Relaxed structures: Cmcm CrB(010) on Fm-3m LaTe(100)

13 cells of CrB(010) on 5 of LaTe(100), with [30-2] along [01-3]; the film is strained by −2.2% and −2.4% in the plane and +1.3% along its normal. The learned potential PET-MAD placed the film on the substrate, for up to three pairs of terminations. DFT then relaxed up to 6 Å on each side of the interface, with the rest of the substrate held and the rest of the film rigid, and the same atoms of each slab alone.

The interface (78 B, 78 Cr, 20 La and 20 Te atoms), relaxed in r2SCAN+rVV10:
196
Lattice="4.5725 9.1449 0 -9.1449 4.5725 0 0 0 35.84" pbc="T T F"
Te -9.13 4.565 6.809
Te -4.557 4.565 6.809
Te 0.015 4.565 6.809
Te -4.557 9.137 6.809
Te 0.015 9.137 6.809
La -2.271 2.28 7.221
La -6.843 6.853 7.221
La -2.271 6.853 7.221
La 2.302 6.853 7.221
La -2.271 11.425 7.221
La -4.565 4.566 10.141
La 0.008 4.566 10.141
La -4.565 9.139 10.141
La 0.008 9.139 10.141
La -4.565 13.711 10.141
Te -2.278 2.281 10.296
Te -6.85 6.853 10.296
Te -2.278 6.853 10.296
Te 2.295 6.853 10.296
Te -2.278 11.426 10.296
Te -0.014 0.006 13.373
Te -0.015 4.623 13.374
Te -4.612 9.169 13.375
Te 0.008 9.175 13.376
La -2.267 2.313 13.491
Te -4.59 4.598 13.515
La -6.907 6.89 13.487
La -2.3 6.921 13.491
La -2.313 11.423 13.489
La 2.272 6.887 13.672
La -0.102 4.974 16.634
La -4.95 9.124 16.64
La 0.313 9.281 16.64
La -4.535 13.427 16.636
Te -2.088 2.47 16.672
Te -7.121 6.785 16.668
Te -2.459 7.138 16.662
Te -2.176 11.263 16.668
La -4.602 4.627 16.854
Te 2.253 6.916 17.062
Cr -3.198 2.18 19.083
Cr -0.771 3.53 19.086
Cr -4.612 4.639 19.143
Cr 1.748 5.022 19.084
Cr -8.452 5.747 19.086
Cr -2.156 6.061 19.084
Cr -6.024 7.096 19.082
Cr 0.352 7.42 19.087
Cr -3.506 8.463 19.087
Cr 2.747 8.829 19.084
Cr -1.146 9.96 19.086
Cr -5.003 11.001 19.088
Cr -2.494 12.36 19.084
B -0.232 5.486 19.548
B -4.418 12.935 19.548
B -1.278 1.611 19.635
B -5.13 2.706 19.641
B 1.2 3.095 19.633
B -2.664 4.126 19.635
B -6.56 5.151 19.636
B -4.092 6.572 19.64
B -1.567 7.994 19.634
B -5.461 9.029 19.551
B 0.809 9.393 19.55
B -3.084 10.428 19.635
B 2.247 6.925 19.77
B -0.562 0.409 20.645
B 0.483 4.295 20.645
B -0.91 6.732 20.644
B -4.782 7.817 20.645
B 0.131 10.605 20.645
B -3.741 11.691 20.644
B -1.978 2.871 20.66
B -5.859 3.928 20.677
B -3.364 5.349 20.677
B -7.245 6.407 20.659
B 1.524 8.18 20.678
B -2.325 9.211 20.66
B -6.176 10.243 20.679
Cr -0.039 2.353 21.334
Cr -3.907 3.401 21.337
Cr -7.787 4.468 21.33
Cr -1.436 4.809 21.33
Cr -5.317 5.877 21.337
Cr 1.004 6.211 21.346
Cr -2.844 7.277 21.333
Cr 3.489 7.64 21.346
Cr -6.714 8.335 21.331
Cr -0.392 8.681 21.334
Cr -4.259 9.742 21.334
Cr 2.063 10.087 21.332
Cr -1.807 11.145 21.333
Cr -0.569 0.419 22.943
Cr -1.974 2.881 22.944
Cr -5.845 3.935 22.947
Cr 0.49 4.287 22.943
Cr -3.379 5.343 22.947
Cr -7.25 6.397 22.944
Cr -0.918 6.749 22.943
Cr -4.786 7.804 22.943
Cr 1.544 8.156 22.948
Cr -2.325 9.211 22.944
Cr -6.196 10.267 22.948
Cr 0.135 10.619 22.943
Cr -3.733 11.674 22.943
B -0.039 2.353 23.596
B -3.908 3.408 23.596
B -7.777 4.463 23.596
B -1.446 4.815 23.596
B -5.315 5.87 23.596
B 1.016 6.222 23.596
B -2.853 7.277 23.596
B 3.478 7.629 23.596
B -6.722 8.332 23.596
B -0.391 8.684 23.596
B -4.26 9.739 23.596
B 2.071 10.091 23.596
B -1.798 11.146 23.596
B -3.205 2.177 24.619
B -0.743 3.584 24.619
B -4.612 4.639 24.619
B 1.719 4.991 24.619
B -8.481 5.694 24.619
B -2.15 6.046 24.619
B -6.019 7.101 24.619
B 0.312 7.453 24.619
B -3.557 8.508 24.619
B 2.774 8.86 24.619
B -1.095 9.915 24.619
B -4.964 10.97 24.619
B -2.501 12.377 24.619
Cr -1.27 1.65 25.257
Cr -5.139 2.706 25.257
Cr 1.192 3.057 25.257
Cr -2.677 4.112 25.257
Cr -6.546 5.168 25.257
Cr -0.215 5.519 25.257
Cr -4.084 6.575 25.257
Cr 2.247 6.926 25.257
Cr -1.622 7.981 25.257
Cr -5.491 9.037 25.257
Cr 0.84 9.388 25.257
Cr -3.029 10.444 25.257
Cr -4.436 12.906 25.257
Cr -3.204 2.177 26.865
Cr -0.742 3.584 26.865
Cr -4.611 4.639 26.865
Cr 1.72 4.991 26.865
Cr -8.48 5.694 26.865
Cr -2.149 6.046 26.865
Cr -6.018 7.101 26.865
Cr 0.313 7.453 26.865
Cr -3.556 8.508 26.865
Cr 2.775 8.86 26.865
Cr -1.094 9.915 26.865
Cr -4.963 10.97 26.865
Cr -2.501 12.377 26.865
B -1.271 1.649 27.535
B -5.14 2.704 27.535
B 1.191 3.056 27.535
B -2.678 4.111 27.535
B -6.547 5.166 27.535
B -0.216 5.518 27.535
B -4.085 6.573 27.535
B 2.247 6.925 27.535
B -1.623 7.98 27.535
B -5.492 9.035 27.535
B 0.84 9.387 27.535
B -3.03 10.442 27.535
B -4.436 12.904 27.535
B -0.568 0.418 28.626
B -1.975 2.88 28.626
B -5.844 3.935 28.626
B 0.487 4.287 28.626
B -3.382 5.342 28.626
B -7.251 6.397 28.626
B -0.92 6.749 28.626
B -4.789 7.804 28.626
B 1.542 8.156 28.626
B -2.327 9.211 28.626
B -6.196 10.266 28.626
B 0.135 10.618 28.626
B -3.734 11.673 28.626
Cr -0.041 2.354 29.078
Cr -3.91 3.409 29.078
Cr -7.779 4.464 29.078
Cr -1.448 4.816 29.078
Cr -5.317 5.871 29.078
Cr 1.014 6.223 29.078
Cr -2.855 7.278 29.078
Cr 3.477 7.63 29.078
Cr -6.724 8.334 29.078
Cr -0.393 8.685 29.078
Cr -4.262 9.74 29.078
Cr 2.07 10.092 29.078
Cr -1.8 11.147 29.078

The strained slab of Cmcm CrB(010) alone (78 B and 78 Cr atoms), relaxed in r2SCAN+rVV10:
156
Lattice="4.5725 9.1449 0 -9.1449 4.5725 0 0 0 23.04" pbc="T T F"
Cr -3.208 2.182 6.546
Cr -0.746 3.589 6.546
Cr -4.615 4.644 6.546
Cr 1.716 4.996 6.546
Cr -8.484 5.699 6.546
Cr -2.153 6.051 6.546
Cr -6.022 7.106 6.546
Cr 0.309 7.458 6.546
Cr -3.559 8.513 6.546
Cr 2.772 8.865 6.546
Cr -1.097 9.92 6.546
Cr -4.966 10.975 6.546
Cr -2.504 12.382 6.546
B -1.273 1.654 6.997
B -5.142 2.709 6.997
B 1.189 3.061 6.997
B -2.68 4.116 6.997
B -6.549 5.171 6.997
B -0.218 5.523 6.997
B -4.087 6.578 6.997
B 2.244 6.93 6.997
B -1.625 7.985 6.997
B -5.494 9.04 6.997
B 0.837 9.392 6.997
B -3.032 10.447 6.997
B -4.439 12.909 6.997
B -0.57 0.423 8.065
B -1.977 2.885 8.065
B -5.846 3.94 8.065
B 0.485 4.292 8.065
B -3.384 5.347 8.065
B -7.253 6.403 8.065
B -0.921 6.754 8.065
B -4.79 7.809 8.065
B 1.541 8.161 8.065
B -2.328 9.216 8.065
B -6.197 10.272 8.065
B 0.134 10.623 8.065
B -3.735 11.678 8.065
Cr -0.042 2.358 8.751
Cr -3.911 3.413 8.751
Cr -7.78 4.468 8.751
Cr -1.449 4.82 8.751
Cr -5.318 5.875 8.751
Cr 1.013 6.227 8.751
Cr -2.856 7.282 8.751
Cr 3.475 7.634 8.751
Cr -6.725 8.337 8.751
Cr -0.394 8.689 8.751
Cr -4.263 9.744 8.751
Cr 2.068 10.096 8.751
Cr -1.801 11.151 8.751
Cr -0.57 0.423 10.358
Cr -1.977 2.885 10.358
Cr -5.846 3.94 10.358
Cr 0.485 4.292 10.358
Cr -3.384 5.347 10.358
Cr -7.253 6.403 10.358
Cr -0.921 6.754 10.358
Cr -4.791 7.809 10.358
Cr 1.54 8.161 10.358
Cr -2.328 9.216 10.358
Cr -6.197 10.272 10.358
Cr 0.134 10.623 10.358
Cr -3.735 11.678 10.358
B -0.042 2.358 11.008
B -3.911 3.413 11.008
B -7.78 4.468 11.008
B -1.449 4.82 11.008
B -5.318 5.875 11.008
B 1.013 6.227 11.008
B -2.856 7.282 11.008
B 3.475 7.634 11.008
B -6.725 8.337 11.008
B -0.394 8.689 11.008
B -4.263 9.744 11.008
B 2.068 10.096 11.008
B -1.801 11.151 11.008
B -3.208 2.182 12.032
B -0.746 3.589 12.032
B -4.615 4.644 12.032
B 1.716 4.996 12.032
B -8.484 5.699 12.032
B -2.153 6.051 12.032
B -6.022 7.106 12.032
B 0.309 7.458 12.032
B -3.56 8.513 12.032
B 2.772 8.865 12.032
B -1.098 9.92 12.032
B -4.966 10.975 12.032
B -2.504 12.382 12.032
Cr -1.273 1.655 12.67
Cr -5.142 2.711 12.67
Cr 1.189 3.062 12.67
Cr -2.68 4.117 12.67
Cr -6.549 5.173 12.67
Cr -0.218 5.524 12.67
Cr -4.087 6.58 12.67
Cr 2.244 6.931 12.67
Cr -1.625 7.986 12.67
Cr -5.494 9.042 12.67
Cr 0.837 9.393 12.67
Cr -3.032 10.448 12.67
Cr -4.439 12.911 12.67
Cr -3.207 2.182 14.278
Cr -0.745 3.589 14.278
Cr -4.614 4.644 14.278
Cr 1.717 4.996 14.278
Cr -8.483 5.699 14.278
Cr -2.152 6.051 14.278
Cr -6.021 7.106 14.278
Cr 0.31 7.458 14.278
Cr -3.559 8.513 14.278
Cr 2.772 8.865 14.278
Cr -1.097 9.92 14.278
Cr -4.966 10.975 14.278
Cr -2.504 12.382 14.278
B -1.274 1.654 14.947
B -5.143 2.709 14.947
B 1.188 3.061 14.947
B -2.681 4.116 14.947
B -6.55 5.171 14.947
B -0.219 5.523 14.947
B -4.088 6.578 14.947
B 2.244 6.93 14.947
B -1.625 7.985 14.947
B -5.494 9.04 14.947
B 0.837 9.392 14.947
B -3.032 10.447 14.947
B -4.439 12.909 14.947
B -0.571 0.423 16.038
B -1.978 2.885 16.038
B -5.847 3.94 16.038
B 0.484 4.292 16.038
B -3.385 5.347 16.038
B -7.254 6.402 16.038
B -0.923 6.754 16.038
B -4.792 7.809 16.038
B 1.539 8.161 16.038
B -2.33 9.216 16.038
B -6.199 10.271 16.038
B 0.132 10.623 16.038
B -3.737 11.678 16.038
Cr -0.044 2.359 16.491
Cr -3.913 3.414 16.491
Cr -7.782 4.469 16.491
Cr -1.451 4.821 16.491
Cr -5.32 5.876 16.491
Cr 1.011 6.228 16.491
Cr -2.858 7.283 16.491
Cr 3.474 7.635 16.491
Cr -6.727 8.338 16.491
Cr -0.395 8.69 16.491
Cr -4.264 9.745 16.491
Cr 2.067 10.097 16.491
Cr -1.802 11.152 16.491

The interface (78 B, 78 Cr, 20 La and 20 Te atoms), relaxed in r2SCAN+rVV10:
196
Lattice="4.5725 9.1449 0 -9.1449 4.5725 0 0 0 38.4" pbc="T T F"
Te -9.13 4.565 7.417
Te -4.557 4.565 7.417
Te 0.015 4.565 7.417
Te -4.557 9.137 7.417
Te 0.015 9.137 7.417
La -2.271 2.28 7.83
La -6.843 6.853 7.83
La -2.271 6.853 7.83
La 2.302 6.853 7.83
La -2.271 11.425 7.83
La -4.565 4.566 10.75
La 0.008 4.566 10.75
La -4.565 9.139 10.75
La 0.008 9.139 10.75
La -4.565 13.711 10.75
Te -2.278 2.281 10.904
Te -6.85 6.853 10.904
Te -2.278 6.853 10.904
Te 2.295 6.853 10.904
Te -2.278 11.426 10.904
La -2.288 2.283 14.085
Te -9.141 4.576 14.134
Te -4.569 4.569 14.118
Te 0.005 4.565 14.136
La -2.283 6.85 14.088
La -6.848 6.857 14.084
La 2.29 6.857 14.086
Te -4.564 9.145 14.138
Te -0.003 9.141 14.135
La -2.283 11.436 14.086
Te -2.303 2.27 17.233
Te -2.282 6.838 17.241
Te -6.83 6.876 17.237
Te 2.285 6.875 17.228
Te -2.309 11.447 17.245
La 0.006 0.041 18.18
La -4.578 4.554 18.24
La 0.017 4.551 18.164
La -0.038 9.139 18.174
La -4.567 9.162 18.169
B -1.237 1.46 20.509
B 1.2 2.909 20.479
B -2.633 3.95 20.486
B -6.54 4.994 20.478
B -4.063 6.422 20.495
B 2.271 6.752 20.517
B -1.57 7.824 20.496
B -3.028 10.259 20.498
B -0.532 11.661 20.466
B -5.477 8.866 20.638
B 0.881 9.215 20.644
B -4.415 12.724 20.623
B -0.19 5.362 20.653
Cr -3.173 2.002 21.02
Cr -0.719 3.401 21.034
Cr -4.586 4.466 21.049
Cr 1.759 4.823 21.023
Cr -8.453 5.539 21.036
Cr -2.118 5.877 21.021
Cr -5.997 6.941 21.014
Cr 0.341 7.273 21.038
Cr -3.518 8.334 21.042
Cr 2.785 8.69 21.027
Cr -1.084 9.747 21.041
Cr -4.942 10.814 21.038
Cr -2.484 12.206 21.01
Cr -1.247 1.479 22.682
Cr 1.218 2.891 22.676
Cr -2.648 3.941 22.671
Cr -6.524 4.999 22.667
Cr -0.195 5.347 22.716
Cr -4.061 6.407 22.672
Cr 2.271 6.756 22.707
Cr -1.595 7.806 22.683
Cr -5.47 8.866 22.712
Cr 0.869 9.22 22.714
Cr -3.005 10.277 22.68
Cr -0.54 11.675 22.665
Cr -4.404 12.739 22.705
B -3.177 2.008 23.314
B -0.719 3.414 23.312
B -4.587 4.469 23.298
B 1.743 4.822 23.316
B -8.453 5.527 23.309
B -2.128 5.876 23.316
B -5.997 6.931 23.312
B 0.338 7.283 23.319
B -3.534 8.339 23.313
B 2.802 8.691 23.317
B -1.067 9.746 23.312
B -4.937 10.803 23.317
B -2.472 12.209 23.312
B -0.014 2.184 24.343
B -3.883 3.241 24.337
B -7.747 4.297 24.346
B -5.292 5.698 24.337
B -2.831 7.107 24.345
B -1.769 10.978 24.342
B -1.426 4.643 24.35
B 1.04 6.052 24.358
B 3.506 7.461 24.355
B -6.701 8.162 24.351
B -0.366 8.515 24.353
B -4.234 9.571 24.352
B 2.1 9.923 24.352
Cr -1.95 2.711 24.987
Cr -5.815 3.766 24.981
Cr 0.513 4.114 24.992
Cr -3.36 5.173 24.982
Cr -7.224 6.229 24.986
Cr -0.899 6.583 24.992
Cr -4.764 7.631 24.986
Cr 1.571 7.987 24.995
Cr -2.3 9.043 24.982
Cr 4.032 9.398 24.991
Cr -6.17 10.099 24.994
Cr 0.162 10.454 24.986
Cr -3.701 11.503 24.988
Cr -0.014 2.184 26.624
Cr -3.883 3.239 26.624
Cr -7.752 4.294 26.624
Cr -1.421 4.646 26.624
Cr -5.29 5.701 26.624
Cr 1.041 6.053 26.624
Cr -2.828 7.108 26.624
Cr 3.503 7.46 26.624
Cr -6.697 8.163 26.624
Cr -0.366 8.515 26.624
Cr -4.235 9.57 26.624
Cr 2.096 9.922 26.624
Cr -1.773 10.977 26.624
B -1.949 2.711 27.255
B -5.818 3.766 27.255
B 0.513 4.118 27.255
B -3.356 5.173 27.255
B -7.225 6.229 27.255
B -0.894 6.58 27.255
B -4.763 7.635 27.255
B 1.568 7.987 27.255
B -2.301 9.042 27.255
B 4.03 9.394 27.255
B -6.17 10.098 27.255
B 0.161 10.449 27.255
B -3.708 11.504 27.255
B -1.246 1.48 28.309
B 1.216 2.887 28.309
B -2.653 3.942 28.309
B -6.522 4.997 28.309
B -0.191 5.349 28.309
B -4.06 6.404 28.309
B 2.271 6.756 28.309
B -1.598 7.811 28.309
B -5.467 8.866 28.309
B 0.864 9.218 28.309
B -3.005 10.273 28.309
B -0.542 11.68 28.309
B -4.411 12.735 28.309
Cr -3.18 2.007 28.891
Cr -0.718 3.414 28.891
Cr -4.587 4.469 28.891
Cr 1.744 4.821 28.891
Cr -8.456 5.525 28.891
Cr -2.125 5.876 28.891
Cr -5.994 6.931 28.891
Cr 0.337 7.283 28.891
Cr -3.532 8.338 28.891
Cr 2.799 8.69 28.891
Cr -1.07 9.745 28.891
Cr -4.939 10.801 28.891
Cr -2.477 12.207 28.891
Cr -1.243 1.482 30.589
Cr 1.219 2.888 30.589
Cr -2.65 3.944 30.589
Cr -6.519 4.999 30.589
Cr -0.188 5.351 30.589
Cr -4.057 6.406 30.589
Cr 2.274 6.757 30.589
Cr -1.595 7.813 30.589
Cr -5.464 8.868 30.589
Cr 0.867 9.22 30.589
Cr -3.002 10.275 30.589
Cr -0.54 11.682 30.589
Cr -4.409 12.737 30.589
B -3.179 2.008 31.001
B -0.717 3.415 31.001
B -4.586 4.471 31.001
B 1.745 4.822 31.001
B -8.455 5.526 31.001
B -2.124 5.877 31.001
B -5.993 6.933 31.001
B 0.338 7.284 31.001
B -3.531 8.34 31.001
B 2.8 8.691 31.001
B -1.069 9.746 31.001
B -4.938 10.802 31.001
B -2.476 12.209 31.001

The strained slab of Cmcm CrB(010) alone (78 B and 78 Cr atoms), relaxed in r2SCAN+rVV10:
156
Lattice="4.5725 9.1449 0 -9.1449 4.5725 0 0 0 24" pbc="T T F"
B -1.247 1.485 6.75
B 1.215 2.892 6.75
B -2.654 3.947 6.75
B -6.523 5.002 6.75
B -0.192 5.354 6.75
B -4.061 6.409 6.75
B 2.27 6.761 6.75
B -1.599 7.816 6.75
B -5.468 8.871 6.75
B 0.864 9.223 6.75
B -3.006 10.278 6.75
B -0.544 11.685 6.75
B -4.412 12.74 6.75
Cr -3.181 2.013 7.209
Cr -0.719 3.42 7.209
Cr -4.588 4.475 7.209
Cr 1.743 4.827 7.209
Cr -8.457 5.53 7.209
Cr -2.126 5.882 7.209
Cr -5.995 6.937 7.209
Cr 0.336 7.289 7.209
Cr -3.533 8.344 7.209
Cr 2.798 8.696 7.209
Cr -1.071 9.751 7.209
Cr -4.94 10.806 7.209
Cr -2.478 12.213 7.209
Cr -1.247 1.485 8.881
Cr 1.215 2.892 8.882
Cr -2.654 3.947 8.882
Cr -6.523 5.002 8.882
Cr -0.192 5.354 8.881
Cr -4.061 6.409 8.882
Cr 2.27 6.761 8.881
Cr -1.599 7.816 8.881
Cr -5.468 8.871 8.881
Cr 0.863 9.223 8.881
Cr -3.006 10.278 8.881
Cr -0.544 11.685 8.882
Cr -4.413 12.74 8.882
B -3.182 2.013 9.505
B -0.719 3.42 9.505
B -4.588 4.475 9.505
B 1.743 4.826 9.505
B -8.457 5.53 9.505
B -2.126 5.882 9.505
B -5.995 6.937 9.505
B 0.336 7.289 9.505
B -3.533 8.344 9.505
B 2.798 8.695 9.505
B -1.071 9.751 9.505
B -4.94 10.806 9.505
B -2.478 12.213 9.505
B -0.016 2.188 10.539
B -3.885 3.244 10.539
B -7.754 4.299 10.539
B -1.423 4.651 10.539
B -5.292 5.706 10.539
B 1.039 6.058 10.539
B -2.83 7.113 10.539
B 3.501 7.464 10.539
B -6.699 8.168 10.539
B -0.368 8.52 10.539
B -4.237 9.575 10.539
B 2.094 9.927 10.539
B -1.775 10.982 10.539
Cr -1.95 2.716 11.174
Cr -5.819 3.771 11.174
Cr 0.512 4.123 11.174
Cr -3.357 5.178 11.174
Cr -7.226 6.233 11.174
Cr -0.895 6.585 11.174
Cr -4.764 7.64 11.174
Cr 1.567 7.992 11.174
Cr -2.302 9.047 11.174
Cr 4.029 9.399 11.174
Cr -6.171 10.102 11.174
Cr 0.16 10.454 11.174
Cr -3.709 11.509 11.174
Cr -0.016 2.189 12.813
Cr -3.885 3.244 12.813
Cr -7.754 4.299 12.813
Cr -1.423 4.651 12.813
Cr -5.292 5.706 12.813
Cr 1.039 6.058 12.813
Cr -2.83 7.113 12.813
Cr 3.501 7.465 12.813
Cr -6.699 8.168 12.813
Cr -0.368 8.52 12.813
Cr -4.236 9.575 12.813
Cr 2.095 9.927 12.813
Cr -1.774 10.982 12.813
B -1.951 2.716 13.444
B -5.82 3.771 13.444
B 0.511 4.123 13.444
B -3.358 5.178 13.444
B -7.227 6.233 13.444
B -0.896 6.585 13.444
B -4.765 7.64 13.444
B 1.566 7.992 13.444
B -2.303 9.047 13.444
B 4.029 9.399 13.444
B -6.172 10.102 13.444
B 0.16 10.454 13.444
B -3.709 11.509 13.444
B -1.248 1.484 14.498
B 1.214 2.891 14.498
B -2.654 3.947 14.498
B -6.523 5.002 14.498
B -0.192 5.354 14.498
B -4.061 6.409 14.498
B 2.27 6.76 14.498
B -1.599 7.816 14.498
B -5.468 8.871 14.498
B 0.863 9.223 14.498
B -3.006 10.278 14.498
B -0.544 11.685 14.498
B -4.413 12.74 14.498
Cr -3.182 2.012 15.079
Cr -0.72 3.419 15.079
Cr -4.589 4.474 15.079
Cr 1.742 4.826 15.079
Cr -8.458 5.529 15.079
Cr -2.127 5.881 15.079
Cr -5.996 6.936 15.079
Cr 0.335 7.288 15.079
Cr -3.534 8.343 15.079
Cr 2.797 8.695 15.079
Cr -1.072 9.75 15.079
Cr -4.941 10.805 15.079
Cr -2.479 12.212 15.079
Cr -1.245 1.486 16.778
Cr 1.217 2.893 16.778
Cr -2.652 3.948 16.778
Cr -6.521 5.003 16.778
Cr -0.19 5.355 16.778
Cr -4.059 6.41 16.778
Cr 2.272 6.762 16.778
Cr -1.597 7.817 16.778
Cr -5.466 8.872 16.778
Cr 0.865 9.224 16.778
Cr -3.004 10.279 16.778
Cr -0.542 11.686 16.778
Cr -4.411 12.741 16.778
B -3.181 2.013 17.19
B -0.719 3.42 17.19
B -4.588 4.475 17.19
B 1.744 4.827 17.19
B -8.457 5.53 17.19
B -2.126 5.882 17.19
B -5.995 6.937 17.19
B 0.337 7.289 17.19
B -3.532 8.344 17.19
B 2.799 8.696 17.19
B -1.07 9.751 17.19
B -4.939 10.806 17.19
B -2.477 12.213 17.19
